Relaxed structures: amorphous SiO2/HfO2 with an oxide layer of 75% C and 25% Sc

Each slab has the added oxide between SiO2 below and HfO2 above. Learned potentials melted, quenched and relaxed it. DFT then relaxed only its middle, for up to 12 steps.

A slab (C6Hf24O111Sc2Si24), relaxed in r2SCAN:
167
Lattice="10.5 0 0 0 10.5 0 0 0 30" pbc="T T F"
O 9.456 5.36 5.343
O 4.896 7.964 5.339
O 6.75 5.894 5.365
O 4.37 0.25 5.64
O 0.571 7.324 5.639
O 1.628 4.806 5.726
O 2.514 9.02 5.741
O 4.18 5.397 5.797
Si 5.356 6.507 5.958
O 6.089 2.103 6.106
O 3.513 2.834 6.084
Si 0.357 5.767 6.078
Si 4.083 9.208 6.063
O 0.042 10.028 6.093
Si 8.049 5.33 6.17
Si 1.043 8.726 6.3
Si 3.06 4.377 6.398
Si 4.574 1.642 6.457
O 7.927 3.803 6.678
O 8.487 1.21 6.875
Si 7.349 2.369 7.087
Si 9.803 0.37 7.297
O 8.207 6.273 7.49
O 5.62 6.753 7.541
O 4.476 9.098 7.644
O 0.142 5.611 7.699
O 1.114 8.47 7.892
O 0.369 1.413 8.002
O 2.906 4.525 8.021
O 4.504 1.344 8.062
O 9.441 9.755 8.426
Si 4.758 7.742 8.478
O 6.78 2.412 8.623
Si 9.351 6.058 8.604
O 3.315 7.041 8.645
Si 0.017 8.71 9.05
Si 5.603 1.502 9.242
Si 2.94 5.589 9.228
O 9.634 7.427 9.39
Si 0.195 1.8 9.59
O 6.588 0.226 9.666
O 8.841 5.056 9.776
O 0.152 3.357 9.934
O 5.444 7.979 9.914
O 9.172 1.252 9.977
O 1.608 5.881 10.109
O 4.062 5.021 10.239
Si 8.049 0.179 10.332
O 0.811 9.161 10.345
O 1.405 1.204 10.46
O 4.833 2.078 10.496
Si 9.645 4.207 10.904
O 3.309 8.517 11.225
Si 4.873 8.074 11.461
Si 1.775 8.82 11.613
O 8.184 9.837 11.606
Si 1.35 5.951 11.725
O 8.795 3.239 11.879
O 10.488 5.138 11.929
Si 4.157 5.187 11.854
Si 1.644 1.189 12.083
Si 4.593 2.285 12.099
O 4.915 6.579 12.142
O 1.169 7.467 12.274
O 3.033 1.936 12.412
O 4.84 3.861 12.447
O 2.635 5.28 12.449
O 5.674 9.056 12.393
O 1.717 10.132 12.546
O 0.385 1.91 12.757
O 5.632 1.374 12.86
O 8.005 6.375 13.006
Si 9.376 2.377 13.174
Hf 6.825 10.407 13.386
C 8.03 7.403 13.524
O 8.383 1.215 13.578
O 8.065 8.45 14.048
O 9.686 3.37 14.439
O 0.441 9.016 15.225
O 6.196 10.249 15.203
O 4.325 5.009 15.307
O 7.887 4.213 15.418
C 3.175 5.235 15.416
C 8.937 3.553 15.538
O 2.051 5.479 15.467
C 1.333 8.599 15.821
O 2.326 0.65 16.203
O 6.758 6.508 16.375
O 2.262 8.145 16.374
C 2.276 1.785 16.462
O 6.097 2.465 16.61
O 9.409 3.062 16.598
Sc 6.154 4.407 16.628
O 2.261 2.928 16.66
O 8.821 7.356 16.764
Hf 6.075 0.509 17.006
C 7.711 6.899 17.095
O 4.725 4.243 18.134
O 6.865 9.457 18.094
O 4.632 1.151 18.293
O 7.489 1.368 18.439
O 7.405 4.064 18.366
O 7.488 6.862 18.447
O 0.666 9.152 18.431
O 3.991 9.206 18.445
O 0.317 1.453 18.452
O 0.715 6.57 18.533
O 4.029 6.729 18.547
Hf 9.231 2.529 18.657
Sc 9.618 7.862 18.76
Hf 5.828 2.766 18.948
Hf 2.32 7.978 18.877
Hf 5.604 8.055 18.934
O 2.351 4.215 19.815
O 9.544 4.155 19.77
Hf 0.59 0.131 19.921
Hf 4.053 5.223 19.92
Hf 3.943 0.141 20.025
Hf 7.582 5.331 20.041
O 9.167 9.425 19.968
Hf 0.74 5.278 20.059
Hf 7.494 10.483 20.053
O 2.299 9.358 20.314
O 2.334 1.325 20.45
O 5.842 4.133 20.441
O 9.252 6.622 20.441
O 5.923 6.651 20.419
O 5.747 9.352 20.413
O 5.794 1.415 20.52
O 9.152 1.448 20.454
O 2.354 6.689 20.514
O 0.556 0.248 22.127
O 4.066 0.248 22.128
O 7.557 0.247 22.131
O 0.556 5.499 22.127
O 4.063 5.499 22.129
O 7.557 5.496 22.131
O 0.556 2.772 22.32
O 4.058 2.773 22.321
O 7.555 2.771 22.327
O 0.558 8.023 22.319
O 4.06 8.023 22.323
O 7.559 8.022 22.325
Hf 2.308 1.659 22.611
Hf 5.807 1.656 22.616
Hf 9.306 1.657 22.613
Hf 2.309 6.909 22.611
Hf 5.809 6.906 22.615
Hf 9.307 6.908 22.613
Hf 0.557 4.243 23.709
Hf 4.058 4.243 23.711
Hf 7.557 4.242 23.714
Hf 0.56 9.493 23.709
Hf 4.061 9.493 23.712
Hf 7.56 9.492 23.714
O 2.309 0.285 24.079
O 5.808 0.283 24.09
O 9.308 0.285 24.086
O 2.306 3.095 24.135
O 5.805 3.092 24.141
O 9.308 3.094 24.138
O 2.307 5.535 24.081
O 5.807 5.533 24.088
O 9.306 5.535 24.085
O 2.309 8.345 24.136
O 5.809 8.342 24.14
O 9.311 8.344 24.137

A slab (C6Hf24O111Sc2Si24), relaxed in r2SCAN:
167
Lattice="10.5 0 0 0 10.5 0 0 0 30" pbc="T T F"
O 3.771 7.743 5.301
O 9.585 5.311 5.404
O 9.465 2.635 5.527
O 9.933 0.17 5.579
O 1.26 6.575 5.578
O 5.697 9.625 5.581
O 1.648 9.165 5.679
O 7.476 1.032 5.942
Si 2.315 7.725 5.997
O 9.752 8.157 5.957
Si 10.224 6.617 6.142
O 6.062 6.858 6.072
Si 5.131 8.196 6.088
Si 9.016 1.282 6.295
O 4.958 1.707 6.278
Si 9.757 3.975 6.332
Si 0.182 9.459 6.295
Si 6.038 0.501 6.404
O 5.662 4.224 6.646
O 0.708 3.971 7.05
Si 4.71 3.021 7.216
O 3.136 3.356 7.244
Si 5.891 5.716 7.246
O 8.655 4.036 7.521
O 2.402 7.455 7.607
O 9.818 6.382 7.714
O 4.741 8.423 7.658
O 9.345 1.273 7.916
O 0.458 9.829 7.87
O 6.136 0.165 7.964
Si 1.774 3.389 8.115
O 4.539 5.926 8.137
O 7.151 5.95 8.235
Si 8.667 5.42 8.355
Si 3.788 7.325 8.414
O 1.317 1.88 8.546
Si 0.189 0.711 8.704
O 5.104 2.772 8.76
O 1.867 4.492 9.314
Si 6.122 10.432 9.634
O 8.878 4.67 9.77
O 3.685 7.639 9.94
O 7.163 9.253 10.217
O 0.016 0.566 10.293
O 6.446 1.385 10.344
Si 5.472 2.718 10.338
O 4.696 9.973 10.331
O 8.816 7.079 10.357
O 2.08 9.62 10.517
Si 3.526 8.96 10.829
Si 1.63 4.819 10.881
Si 9.191 5.611 11.006
O 4.086 2.36 11.069
O 6.012 4.125 11.108
Si 7.698 7.998 11.123
O 0.218 5.442 11.313
Si 1.112 0.078 11.392
O 2.655 5.897 11.499
O 6.49 6.91 11.47
O 1.681 3.402 11.6
Si 2.877 2.465 12.136
Si 6.576 5.349 12.083
O 2.112 1.044 12.205
O 8.219 5.204 12.244
O 3.368 8.323 12.328
O 8.612 8.382 12.444
O 0.222 9.955 12.569
Si 2.411 7.02 12.689
O 0.828 7.485 12.737
Si 10.145 8.545 13.077
O 9.133 1.624 13.462
O 3.39 3.05 13.508
O 5.957 5.358 13.657
O 2.835 6.284 14.039
O 6.2 1.458 14.333
Sc 3.916 4.722 14.303
C 9.008 1.285 14.548
O 9.945 8.633 14.666
O 3.184 10.378 14.677
C 6.274 2.518 14.907
O 10.284 4.483 14.914
O 7.464 3.132 15.114
C 2.316 0.345 15.276
C 0.866 4.265 15.256
O 5.331 3.28 15.437
O 6.63 8.895 15.385
O 1.943 4.014 15.631
Hf 6.783 5.004 15.573
O 8.947 0.875 15.652
O 1.416 0.839 15.892
O 8.187 6.356 16.049
Sc 8.642 8.321 15.996
O 4.919 5.6 16.154
C 6.418 9.726 16.275
O 5.37 10.406 16.444
O 7.419 9.814 17.227
O 6.959 4.666 17.597
O 9.578 7.756 17.741
O 3.402 7.68 17.834
O 3.115 2.333 17.943
O 10.196 10.267 17.888
O 6.65 1.903 18.028
O 10.089 2.298 17.962
Hf 4.759 6.352 18.006
O 3.022 10.322 17.966
Hf 4.712 0.984 18.093
O 0.154 5.215 18.085
O 2.449 5.177 18.077
O 6.572 7.314 18.058
Hf 8.517 0.915 18.215
Hf 8.335 6.218 18.19
Hf 1.354 0.93 18.295
C 1.315 5.178 18.634
Hf 6.644 3.497 19.311
O 4.876 4.703 19.26
Hf 3.057 8.772 19.418
Hf 10.185 8.773 19.411
O 5.123 10.025 19.371
Hf 10.048 3.528 19.535
Hf 3.21 3.556 19.504
O 8.405 4.695 19.593
Hf 6.659 8.729 19.558
O 8.312 9.991 19.627
O 1.33 10.056 19.75
O 4.844 2.246 19.887
O 8.401 2.191 19.9
O 1.369 2.254 19.906
O 1.337 4.77 19.887
O 8.382 7.4 19.948
O 1.354 7.557 19.874
O 4.862 7.511 19.988
O 3.123 3.347 21.576
O 6.621 3.348 21.579
O 10.117 3.348 21.582
O 3.124 8.599 21.593
O 6.625 8.602 21.594
O 10.122 8.598 21.592
O 3.122 0.82 21.779
O 6.622 0.82 21.787
O 10.121 0.821 21.78
O 3.123 6.073 21.776
O 6.622 6.075 21.781
O 10.123 6.073 21.78
Hf 1.372 1.937 22.062
Hf 4.872 1.935 22.064
Hf 8.371 1.938 22.068
Hf 1.373 7.19 22.073
Hf 4.872 7.19 22.073
Hf 8.373 7.191 22.074
Hf 3.122 4.6 23.161
Hf 6.62 4.6 23.165
Hf 10.122 4.601 23.166
Hf 3.121 9.854 23.176
Hf 6.622 9.852 23.179
Hf 10.122 9.855 23.175
O 1.373 3.308 23.532
O 4.871 3.306 23.533
O 8.368 3.308 23.54
O 1.372 8.56 23.546
O 4.873 8.558 23.548
O 8.375 8.56 23.55
O 1.372 0.504 23.597
O 4.869 0.501 23.6
O 8.373 0.503 23.601
O 1.374 5.748 23.594
O 4.87 5.747 23.594
O 8.372 5.748 23.594

A slab (C6Hf24O111Sc2Si24), relaxed in r2SCAN:
167
Lattice="10.5 0 0 0 10.5 0 0 0 30" pbc="T T F"
O 0.125 0.099 5.252
O 0.422 7.996 5.31
O 2.744 9.601 5.459
O 8.546 9.056 5.556
O 8.246 1.367 5.676
Si 1.164 9.407 5.718
O 8.871 6.288 5.819
O 7.656 3.997 5.861
Si 9.131 0.048 5.959
Si 9.46 7.758 6.04
O 4.395 0.877 6.409
O 6.388 6.367 6.396
O 4.925 8.612 6.474
Si 7.702 5.45 6.595
Si 3.871 9.848 6.644
Si 7.792 2.586 6.666
O 3.899 6.18 7.116
O 3.931 3.467 7.22
Si 5.206 7.167 7.157
O 6.352 2.299 7.32
O 1.158 9.436 7.329
Si 4.771 2.083 7.452
O 9.299 10.493 7.588
O 9.624 7.905 7.675
O 8.867 2.793 7.877
Si 3.706 4.853 8.052
Si 10.282 9.322 8.136
O 7.91 5.144 8.201
O 3.472 9.816 8.232
O 5.641 7.363 8.722
O 2.251 5.004 8.751
O 4.45 1.598 8.965
Si 8.786 3.986 8.988
O 10.228 4.587 9.132
O 4.764 5.008 9.309
Si 4.091 0.139 9.533
O 10.381 9.248 9.729
Si 1.12 4.842 9.857
Si 5.266 6.406 9.992
O 5.61 10.149 10.08
O 7.956 3.551 10.244
O 1.07 6.295 10.543
O 2.857 0.338 10.601
O 4.112 7.129 10.926
O 1.247 3.666 10.953
O 6.443 6.057 11.106
Si 9.918 9.178 11.278
O 8.275 9.555 11.266
Si 6.793 10.336 11.252
O 7.206 1.385 11.491
Si 7.891 2.832 11.667
Si 1.948 0.513 11.986
O 0.532 10.182 11.951
Si 0.726 6.472 12.105
O 10.17 7.747 12.077
O 9.412 2.774 12.214
Si 0.459 3.341 12.416
O 6.831 3.782 12.475
Si 6.215 5.272 12.521
Si 3.766 6.889 12.513
O 5.891 9.847 12.501
O 1.479 1.96 12.577
O 0.217 5.045 12.724
O 2.181 6.805 12.802
O 4.643 5.539 12.907
O 3.056 10.349 13.02
O 4.335 2.569 13.104
Si 4.516 9.707 13.327
O 4.308 8.102 13.464
O 7.087 5.915 13.836
C 3.882 2.745 14.155
O 0.383 3.259 14.377
O 4.947 0.032 14.668
C 7.137 5.166 14.919
O 8.88 2.526 15.138
O 6.267 4.238 15.103
O 3.434 2.91 15.217
C 10.023 3.099 15.26
O 0.512 6.79 15.454
O 7.495 10.153 15.572
Si 6.033 0.225 15.814
O 8.056 5.291 15.778
O 3.309 5.967 15.88
O 0.048 10.227 16.032
C 4.346 6.306 16.276
O 6.084 1.724 16.455
Sc 7.497 3.328 16.518
O 10.284 3.556 16.497
C 0.858 6.779 16.548
O 5.388 6.633 16.668
O 3.237 9.03 16.672
C 4.09 9.905 16.908
Hf 8.893 10.413 16.908
O 3.713 0.653 17.009
O 5.371 9.676 16.986
Sc 1.675 10.443 17.007
O 1.175 6.777 17.677
O 8.752 1.651 17.919
O 1.428 1.611 18.127
Hf 4.856 2.199 18.235
O 6.419 3.651 18.231
Hf 10.46 2.93 18.419
O 3.564 3.657 18.413
O 8.761 9.406 18.617
O 1.2 9.556 18.709
O 3.488 7.762 19.171
O 6.389 0.909 19.264
O 8.898 4.14 19.329
O 6.565 7.594 19.416
O 3.693 0.809 19.497
O 0.945 4.242 19.596
Hf 1.665 7.895 19.813
Hf 1.691 0.767 20.038
Hf 8.327 0.866 19.969
O 10.212 6.98 20.006
O 10.259 1.533 20.055
Hf 6.706 4.202 20.123
Hf 8.321 7.965 20.056
Hf 3.268 4.23 20.273
O 5.053 2.895 20.379
O 5.077 5.444 20.418
Hf 4.892 7.513 20.456
Hf 9.965 5.075 20.673
Hf 5.117 0.725 20.853
O 7.92 5.895 20.933
O 2.324 6.069 20.913
O 2.361 2.506 20.986
O 7.605 2.5 20.975
O 2.042 9.473 21.005
O 7.935 9.659 20.998
O 5.229 9.359 21.113
O 3.776 0.771 22.572
O 9.028 0.772 22.584
O 3.776 4.278 22.577
O 9.027 4.275 22.585
O 3.775 7.771 22.574
O 9.028 7.769 22.584
O 1.249 0.771 22.77
O 6.5 0.772 22.774
O 1.246 4.275 22.764
O 6.501 4.273 22.774
O 1.246 7.769 22.77
O 6.5 7.773 22.776
Hf 2.365 2.524 23.052
Hf 7.618 2.522 23.064
Hf 2.366 6.022 23.057
Hf 7.618 6.024 23.068
Hf 2.364 9.52 23.054
Hf 7.616 9.523 23.066
Hf 5.026 0.771 24.158
Hf 10.283 0.771 24.165
Hf 5.03 4.273 24.162
Hf 10.284 4.271 24.166
Hf 5.025 7.772 24.162
Hf 10.281 7.77 24.168
O 3.733 2.523 24.526
O 8.988 2.522 24.539
O 3.732 6.031 24.535
O 8.985 6.028 24.544
O 3.733 9.524 24.527
O 8.989 9.524 24.537
O 0.93 2.525 24.581
O 6.174 2.522 24.586
O 0.93 6.017 24.588
O 6.173 6.021 24.59
O 0.931 9.519 24.587
O 6.175 9.523 24.59

A slab (C6Hf24O111Sc2Si24), relaxed in r2SCAN:
167
Lattice="10.5 0 0 0 10.5 0 0 0 30" pbc="T T F"
O 7.008 1.477 5.337
O 7.602 4.289 5.37
O 7.91 9.407 5.422
O 3.692 1.853 5.537
O 3.615 4.779 5.638
O 8.846 6.849 5.595
O 2.352 7.379 5.713
O 5.194 10.15 5.741
O 0.074 8.82 5.946
O 2.514 9.981 6.039
Si 6.789 10.482 5.981
Si 7.038 2.917 6.107
Si 9.007 8.393 6.148
Si 7.943 5.652 6.242
Si 3.836 0.393 6.291
Si 3.943 3.288 6.292
Si 1.629 8.667 6.434
Si 2.973 6.073 6.46
O 5.534 3.272 6.648
O 6.534 6.389 6.555
O 1.665 5.462 7.211
O 8.116 2.613 7.273
O 2.869 3.189 7.521
O 4.109 6.675 7.466
O 8.678 5.124 7.606
O 6.96 10.434 7.602
O 8.649 8.45 7.746
O 0.127 3.354 7.825
O 3.984 0.674 7.897
Si 5.672 6.67 7.886
Si 1.584 4.051 7.989
Si 9.042 3.619 8.121
O 1.655 8.47 8.06
Si 7.398 9.168 8.522
O 6.181 8.06 8.582
O 5.913 5.393 8.854
Si 3.669 0.546 9.49
O 1.638 4.375 9.573
Si 1.594 8.87 9.585
O 8.837 3.892 9.717
O 2.239 10.341 9.736
O 3.561 2.089 9.884
O 7.949 9.563 9.963
O 0.068 8.818 10.069
O 2.563 7.768 10.221
Si 5.741 5.245 10.5
O 4.707 10.397 10.622
Si 9.348 9.617 10.791
O 4.873 3.973 10.95
O 4.734 6.455 10.984
O 9.778 0.635 11.056
Si 8.885 4.856 11.063
Si 1.396 4.372 11.158
O 7.228 5.07 11.191
Si 3.833 2.812 11.28
Si 3.201 6.867 11.375
O 10.34 4.111 11.614
O 2.127 5.7 11.705
O 2.325 3.191 11.797
O 9.303 6.298 11.762
Si 4.968 0.301 12.216
O 9.104 8.829 12.19
O 4.49 1.846 12.375
O 6.509 0.141 12.643
O 3.199 7.773 12.693
O 1.511 10.121 12.706
Sc 0.032 0.951 12.781
Si 9.374 7.425 12.951
Si 2.674 9.181 13.26
O 4.071 9.997 13.316
O 0.496 7.621 13.534
O 8.929 0.646 13.807
O 5.749 6.774 13.762
Si 7.35 0.276 14.044
O 1.248 2.354 14.086
C 1.976 3.267 14.234
O 8.569 7.291 14.289
O 2.694 4.143 14.41
C 5.232 7.159 14.729
C 0.85 8.082 14.705
O 2.035 8.655 14.755
O 6.84 1.48 15.004
O 10.432 4.991 15.043
O 7.212 9.459 14.984
O 5.25 4.318 15.296
O 3.541 1.382 15.472
O 9.331 3.122 15.534
C 10.302 3.982 15.702
O 4.662 7.55 15.694
O 0.171 8.048 15.749
C 2.671 0.897 16.049
C 6.119 4.081 16.015
Hf 8.425 8.332 16.058
Hf 8.251 1.654 16.405
O 1.739 0.383 16.532
O 0.707 3.599 16.613
O 9.334 10.483 16.571
O 7.011 3.836 16.729
O 7.219 6.91 16.656
O 7.013 1.394 17.991
Hf 5.836 7.22 18
O 6.958 9.094 18.046
O 4.219 1.461 18.132
O 4.74 5.575 18.056
O 9.445 8.515 18.114
O 9.453 1.983 18.197
O 4.424 8.805 18.219
Hf 0.072 0.001 18.268
O 9.926 5.286 18.425
Hf 5.576 0.055 18.631
Hf 0.417 3.422 18.597
Sc 0.352 7.139 18.7
O 1.416 9.112 18.864
O 1.33 1.489 19.02
O 2.255 3.857 19.165
O 2.174 6.724 19.39
O 7.202 6.887 19.503
Hf 3.207 1.976 19.687
O 7.273 3.665 19.67
Hf 3.655 5.273 19.651
Hf 3.142 8.572 19.747
Hf 8.171 8.79 19.73
Hf 8.07 1.862 19.759
Hf 8.414 5.242 19.81
O 9.533 10.469 20.02
O 4.13 0.008 20.228
O 6.936 0.063 20.164
O 4.457 3.493 20.305
O 9.741 3.486 20.298
O 4.533 7.098 20.273
O 9.657 7.132 20.3
O 3.219 1.791 21.896
O 8.469 1.774 21.896
O 3.22 5.285 21.89
O 8.469 5.275 21.89
O 3.219 8.793 21.893
O 8.469 8.778 21.894
O 0.498 1.784 22.092
O 5.748 1.782 22.089
O 0.498 5.282 22.092
O 5.748 5.282 22.086
O 0.496 8.787 22.093
O 5.748 8.785 22.088
Hf 4.632 0.034 22.378
Hf 9.882 0.034 22.38
Hf 4.633 3.533 22.375
Hf 9.884 3.532 22.377
Hf 4.636 7.034 22.371
Hf 9.886 7.031 22.377
Hf 1.969 1.787 23.483
Hf 7.218 1.777 23.48
Hf 1.974 5.285 23.478
Hf 7.221 5.277 23.476
Hf 1.971 8.788 23.48
Hf 7.219 8.778 23.479
O 8.513 3.526 23.848
O 3.269 7.037 23.844
O 8.518 7.022 23.849
O 0.821 0.039 23.909
O 3.264 0.039 23.853
O 6.071 0.03 23.906
O 8.513 0.023 23.854
O 0.823 3.537 23.908
O 3.266 3.54 23.852
O 6.072 3.53 23.903
O 0.829 7.037 23.903
O 6.075 7.031 23.9

A slab (C6Hf24O111Sc2Si24), relaxed in r2SCAN:
167
Lattice="10.5 0 0 0 10.5 0 0 0 30" pbc="T T F"
O 0.666 5.363 5.215
O 9.705 2.914 5.297
O 2.442 7.147 5.584
O 10.183 0.298 5.724
O 4.953 0.424 5.655
O 7.594 1.298 5.735
O 0.193 8.203 5.821
O 2.316 9.972 5.821
Si 10.303 4.247 6.03
Si 0.956 6.766 6.038
Si 9.18 1.547 6.073
O 4.221 5.457 6.063
O 5.508 2.968 6.191
Si 6.073 1.426 6.337
O 6.653 5.391 6.328
O 4.506 8.368 6.283
Si 0.749 9.684 6.287
Si 3.874 9.891 6.358
O 9.153 5.271 6.489
Si 3.725 6.947 6.52
Si 5.353 4.503 6.707
Si 7.882 5.614 7.334
O 0.578 3.699 7.351
O 0.909 6.389 7.637
O 9.308 1.839 7.672
O 6.154 0.969 7.903
O 0.769 9.697 7.92
O 3.804 10.355 7.922
O 7.91 7.113 7.984
O 3.369 6.848 8.117
O 5.13 4.514 8.329
Si 10.492 2.656 8.447
O 7.689 4.542 8.555
O 1.204 1.643 8.825
Si 2.011 6.292 8.823
Si 4.909 0.551 8.872
Si 0.988 0.086 9.245
Si 6.315 4.752 9.413
O 2.251 4.826 9.542
O 4.385 1.925 9.553
Si 7.744 7.18 9.597
O 9.874 3.346 9.767
O 6.414 6.283 9.972
O 1.524 7.24 10.045
O 5.296 10.084 10.11
O 10.15 0.067 10.179
O 9.058 6.467 10.229
O 2.199 10.086 10.201
O 7.664 8.637 10.287
O 6.141 3.706 10.607
Si 4.939 2.659 10.89
Si 2.412 4.396 11.128
Si 10.011 3.41 11.386
O 3.677 3.464 11.476
O 1.087 3.644 11.661
Si 1.619 7.037 11.66
Si 5.256 10.442 11.705
Si 10.022 0.421 11.763
Si 9.218 6.256 11.829
Si 2.283 9.903 11.821
O 5.608 1.532 11.855
Si 7.765 8.819 11.911
O 9.57 1.966 11.996
O 9.127 4.632 12.039
O 2.593 5.782 11.95
O 0.164 6.762 12.292
O 2.195 8.373 12.303
O 8.911 9.887 12.337
O 3.756 10.344 12.298
O 0.998 0.201 12.435
O 6.333 9.436 12.41
O 8.111 7.306 12.499
O 4.822 7.027 13.634
C 5.403 7.464 14.523
O 5.222 0.65 14.682
C 5.904 1.467 15.151
O 1.073 4.993 15.379
O 6.023 7.873 15.431
O 8.358 9.542 15.445
O 6.593 2.307 15.575
O 9.502 3.099 15.958
O 0.9 7.164 16.005
O 3.966 3.549 16.149
C 1.364 5.921 16.091
C 8.78 10.182 16.305
O 3.489 8.712 16.43
C 9.418 4.117 16.482
C 4.655 4.384 16.53
O 5.401 5.233 16.864
O 9.266 5.137 17.033
O 9.283 0.328 17.143
O 2.268 5.842 17.109
O 5.987 10.473 17.379
Hf 2.053 7.971 17.492
Hf 5.178 8.759 17.477
O 6.496 7.544 18.516
O 3.7 7.192 18.76
O 1.242 9.363 18.751
O 7.611 1.92 19.034
O 0.684 6.915 18.964
O 4.126 1.704 19.073
O 0.646 4.346 19.128
O 4.069 4.556 19.139
O 4.229 9.643 19.076
O 0.568 1.49 19.174
O 7.52 4.868 19.162
Hf 5.73 5.775 19.325
O 7.671 9.857 19.314
Hf 5.898 0.642 19.359
Hf 2.269 5.598 19.415
Sc 9.488 5.637 19.353
Sc 2.421 0.57 19.465
Hf 9.231 0.707 19.512
O 9.14 7.35 20.4
Hf 0.608 8.361 20.518
Hf 7.383 8.356 20.544
Hf 0.62 3.013 20.649
Hf 4.105 3.074 20.618
Hf 7.562 3.296 20.595
Hf 3.965 8.357 20.661
O 5.678 7.15 20.831
O 2.377 1.975 20.912
O 5.891 2.058 20.881
O 9.265 2.058 20.949
O 2.303 7.139 20.876
O 5.815 4.548 21.041
O 9.362 4.548 21.042
O 5.785 9.768 21.047
O 9.649 9.846 20.975
O 2.337 4.459 21.084
O 2.353 9.722 21.052
O 0.591 3.37 22.726
O 4.094 3.367 22.721
O 7.593 3.371 22.721
O 0.6 8.62 22.708
O 4.094 8.618 22.719
O 7.593 8.621 22.712
O 0.597 0.65 22.905
O 4.098 0.646 22.918
O 7.595 0.648 22.912
O 0.599 5.895 22.91
O 4.097 5.895 22.911
O 7.597 5.898 22.909
Hf 2.347 4.779 23.205
Hf 5.847 4.781 23.2
Hf 9.346 4.783 23.206
Hf 2.346 10.032 23.197
Hf 5.847 10.033 23.202
Hf 9.346 10.036 23.191
Hf 0.596 2.115 24.306
Hf 4.097 2.118 24.307
Hf 7.597 2.119 24.305
Hf 0.6 7.372 24.294
Hf 4.098 7.366 24.302
Hf 7.598 7.371 24.297
O 2.343 0.969 24.726
O 5.849 0.97 24.733
O 9.349 0.971 24.722
O 2.346 3.412 24.681
O 5.844 3.412 24.676
O 9.34 3.415 24.683
O 2.349 6.221 24.727
O 5.848 6.219 24.725
O 9.348 6.226 24.724
O 2.341 8.664 24.672
O 5.85 8.661 24.674
O 9.348 8.666 24.662
